Relaxed structures from a DFT study of these cases:
- In in place of one Ru atom in the top plane of the Ru(10-10) surface
- In in place of one Ru atom 0.7 Å below the Ru(10-10) surface
- In in place of one Ru atom 3.0 Å below the Ru(10-10) surface
- In in place of one Ru atom 4.6 Å below the Ru(10-10) surface

They can include metastable forms, forms that only their symmetry keeps from distorting, and reference structures, such as a clean host or a free molecule. Many lattices were held, and may come from another functional. Learned potentials proposed many of the starting structures, and made any amorphous part.

A slab (1 In and 59 Ru atoms), relaxed in rev-vdW-DF2 with the first 18 atoms held:
60
Lattice="8.127 0 0 0 8.5463 0 0 0 23.7" pbc="T T F"
Ru 1.355 1.068 5.5
Ru 4.064 1.068 5.5
Ru 6.772 1.068 5.5
Ru 1.355 5.341 5.5
Ru 4.064 5.341 5.5
Ru 6.772 5.341 5.5
Ru 0 3.205 6.282
Ru 2.709 3.205 6.282
Ru 5.418 3.205 6.282
Ru 0 7.478 6.282
Ru 2.709 7.478 6.282
Ru 5.418 7.478 6.282
Ru 0 1.068 7.846
Ru 2.709 1.068 7.846
Ru 5.418 1.068 7.846
Ru 0 5.341 7.846
Ru 2.709 5.341 7.846
Ru 5.418 5.341 7.846
Ru 1.354 3.205 8.597
Ru 4.063 3.205 8.595
Ru 6.773 3.205 8.595
Ru 1.355 7.478 8.599
Ru 4.062 7.478 8.594
Ru 6.774 7.478 8.594
Ru 1.354 1.061 10.181
Ru 4.064 1.071 10.178
Ru 6.772 1.071 10.178
Ru 1.354 5.349 10.182
Ru 4.064 5.339 10.179
Ru 6.772 5.339 10.178
Ru 0 3.205 10.953
Ru 2.709 3.205 10.953
Ru 5.418 3.205 10.953
Ru 2.718 7.478 10.965
Ru 5.418 7.479 10.959
Ru 8.117 7.478 10.965
Ru 2.715 1.065 12.541
Ru 5.418 1.07 12.544
Ru 8.121 1.065 12.541
Ru 2.715 5.346 12.541
Ru 5.418 5.342 12.543
Ru 8.121 5.346 12.541
Ru 1.354 3.206 13.291
Ru 4.058 3.206 13.301
Ru 6.778 3.206 13.302
Ru 1.354 7.479 13.31
Ru 4.071 7.479 13.283
Ru 6.765 7.479 13.283
Ru 4.077 1.086 14.849
Ru 6.759 1.086 14.848
Ru 4.077 5.326 14.848
Ru 6.759 5.326 14.849
Ru 1.354 1.085 14.86
Ru 1.354 5.327 14.861
Ru 0.013 3.206 15.55
Ru 2.695 3.206 15.55
Ru 5.418 3.206 15.539
Ru 0.079 7.48 15.564
Ru 2.628 7.48 15.564
In 5.417 7.479 16.071

A slab (1 In and 59 Ru atoms), relaxed in rev-vdW-DF2 with the first 18 atoms held:
60
Lattice="8.127 0 0 0 8.5463 0 0 0 23.7" pbc="T T F"
Ru 1.355 1.068 5.5
Ru 4.064 1.068 5.5
Ru 6.772 1.068 5.5
Ru 1.355 5.341 5.5
Ru 4.064 5.341 5.5
Ru 6.772 5.341 5.5
Ru 0 3.205 6.282
Ru 2.709 3.205 6.282
Ru 5.418 3.205 6.282
Ru 0 7.478 6.282
Ru 2.709 7.478 6.282
Ru 5.418 7.478 6.282
Ru 0 1.068 7.846
Ru 2.709 1.068 7.846
Ru 5.418 1.068 7.846
Ru 0 5.341 7.846
Ru 2.709 5.341 7.846
Ru 5.418 5.341 7.846
Ru 1.355 3.204 8.593
Ru 4.064 3.202 8.599
Ru 6.772 3.202 8.599
Ru 1.354 7.479 8.593
Ru 4.064 7.48 8.599
Ru 6.772 7.481 8.599
Ru 1.354 1.068 10.177
Ru 4.051 1.069 10.201
Ru 6.785 1.069 10.202
Ru 1.355 5.342 10.178
Ru 4.06 5.342 10.181
Ru 6.776 5.342 10.181
Ru 0.006 3.205 10.949
Ru 2.703 3.205 10.949
Ru 5.418 3.202 10.946
Ru 0.006 7.479 10.949
Ru 2.703 7.478 10.949
Ru 5.418 7.481 10.946
Ru 0.008 1.069 12.539
Ru 2.702 1.069 12.539
Ru 0.004 5.342 12.538
Ru 2.706 5.342 12.538
Ru 5.419 5.342 12.522
Ru 5.418 1.069 12.555
Ru 1.355 3.191 13.345
Ru 4.06 3.21 13.295
Ru 6.777 3.21 13.295
Ru 1.355 7.494 13.345
Ru 4.06 7.474 13.295
Ru 6.777 7.475 13.295
Ru 1.354 5.343 14.836
Ru 4.1 5.343 14.849
Ru 6.737 5.343 14.849
Ru 4.057 1.069 14.864
Ru 6.777 1.069 14.864
Ru 5.419 3.176 15.543
Ru 2.753 3.291 15.521
Ru 8.084 3.29 15.52
Ru 2.753 7.394 15.521
Ru 8.084 7.395 15.52
Ru 5.418 7.51 15.543
In 1.355 1.07 16.158

A slab (1 In and 59 Ru atoms), relaxed in rev-vdW-DF2 with the first 18 atoms held:
60
Lattice="8.127 0 0 0 8.5463 0 0 0 23.7" pbc="T T F"
Ru 1.355 1.068 5.5
Ru 4.064 1.068 5.5
Ru 6.772 1.068 5.5
Ru 1.355 5.341 5.5
Ru 4.064 5.341 5.5
Ru 6.772 5.341 5.5
Ru 0 3.205 6.282
Ru 2.709 3.205 6.282
Ru 5.418 3.205 6.282
Ru 0 7.478 6.282
Ru 2.709 7.478 6.282
Ru 5.418 7.478 6.282
Ru 0 1.068 7.846
Ru 2.709 1.068 7.846
Ru 5.418 1.068 7.846
Ru 0 5.341 7.846
Ru 2.709 5.341 7.846
Ru 5.418 5.341 7.846
Ru 1.36 3.207 8.593
Ru 4.063 3.207 8.603
Ru 6.767 3.207 8.593
Ru 1.36 7.476 8.593
Ru 4.063 7.476 8.603
Ru 6.767 7.476 8.593
Ru 1.389 1.069 10.145
Ru 6.738 1.069 10.145
Ru 4.063 1.069 10.202
Ru 1.372 5.342 10.176
Ru 4.063 5.342 10.193
Ru 6.755 5.342 10.176
Ru 0 3.269 10.924
Ru 0 7.414 10.924
Ru 2.705 3.21 10.972
Ru 5.422 3.211 10.972
Ru 2.705 7.473 10.972
Ru 5.422 7.473 10.972
In 0 1.068 12.533
Ru 2.717 5.342 12.548
Ru 5.411 5.342 12.549
Ru 2.768 1.069 12.569
Ru 5.359 1.069 12.569
Ru 0 5.342 12.551
Ru 4.064 3.213 13.332
Ru 4.064 7.47 13.332
Ru 1.379 3.265 13.357
Ru 6.749 3.265 13.357
Ru 1.378 7.419 13.357
Ru 6.749 7.418 13.357
Ru 4.064 1.068 14.887
Ru 1.369 5.342 14.905
Ru 4.064 5.342 14.895
Ru 6.76 5.342 14.905
Ru 1.367 1.069 14.974
Ru 6.762 1.069 14.973
Ru 0.001 3.235 15.572
Ru 2.702 3.203 15.589
Ru 5.425 3.203 15.589
Ru 0.001 7.449 15.571
Ru 2.702 7.481 15.589
Ru 5.425 7.48 15.589

A slab (1 In and 59 Ru atoms), relaxed in rev-vdW-DF2 with the first 18 atoms held:
60
Lattice="8.127 0 0 0 8.5463 0 0 0 23.7" pbc="T T F"
Ru 1.355 1.068 5.5
Ru 4.064 1.068 5.5
Ru 6.772 1.068 5.5
Ru 1.355 5.341 5.5
Ru 4.064 5.341 5.5
Ru 6.772 5.341 5.5
Ru 0 3.205 6.282
Ru 2.709 3.205 6.282
Ru 5.418 3.205 6.282
Ru 0 7.478 6.282
Ru 2.709 7.478 6.282
Ru 5.418 7.478 6.282
Ru 0 1.068 7.846
Ru 2.709 1.068 7.846
Ru 5.418 1.068 7.846
Ru 0 5.341 7.846
Ru 2.709 5.341 7.846
Ru 5.418 5.341 7.846
Ru 1.368 7.478 8.544
Ru 6.758 7.478 8.544
Ru 1.356 3.205 8.575
Ru 4.063 3.205 8.603
Ru 6.771 3.205 8.575
Ru 4.063 7.478 8.615
Ru 1.379 1.139 10.175
Ru 4.062 1.08 10.201
Ru 6.746 1.139 10.175
Ru 1.379 5.271 10.175
Ru 4.062 5.33 10.201
Ru 6.746 5.27 10.176
Ru -0.001 3.205 10.978
Ru 2.72 3.205 10.988
Ru 5.405 3.205 10.988
Ru 2.769 7.478 10.968
Ru 5.355 7.478 10.969
In 8.125 7.478 10.971
Ru 2.7 1.075 12.567
Ru 5.423 1.075 12.567
Ru 8.125 1.13 12.607
Ru 2.7 5.335 12.567
Ru 5.423 5.335 12.567
Ru 8.124 5.279 12.607
Ru 4.061 3.205 13.334
Ru 4.061 7.478 13.329
Ru 1.373 3.205 13.361
Ru 6.75 3.205 13.36
Ru 1.384 7.478 13.393
Ru 6.738 7.478 13.393
Ru 1.356 1.076 14.908
Ru 4.061 1.077 14.899
Ru 6.767 1.076 14.907
Ru 1.356 5.334 14.908
Ru 4.061 5.333 14.899
Ru 6.767 5.334 14.907
Ru 2.714 3.205 15.596
Ru 5.409 3.205 15.595
Ru 8.124 3.205 15.593
Ru 2.704 7.478 15.575
Ru 5.418 7.478 15.575
Ru 8.124 7.478 15.591
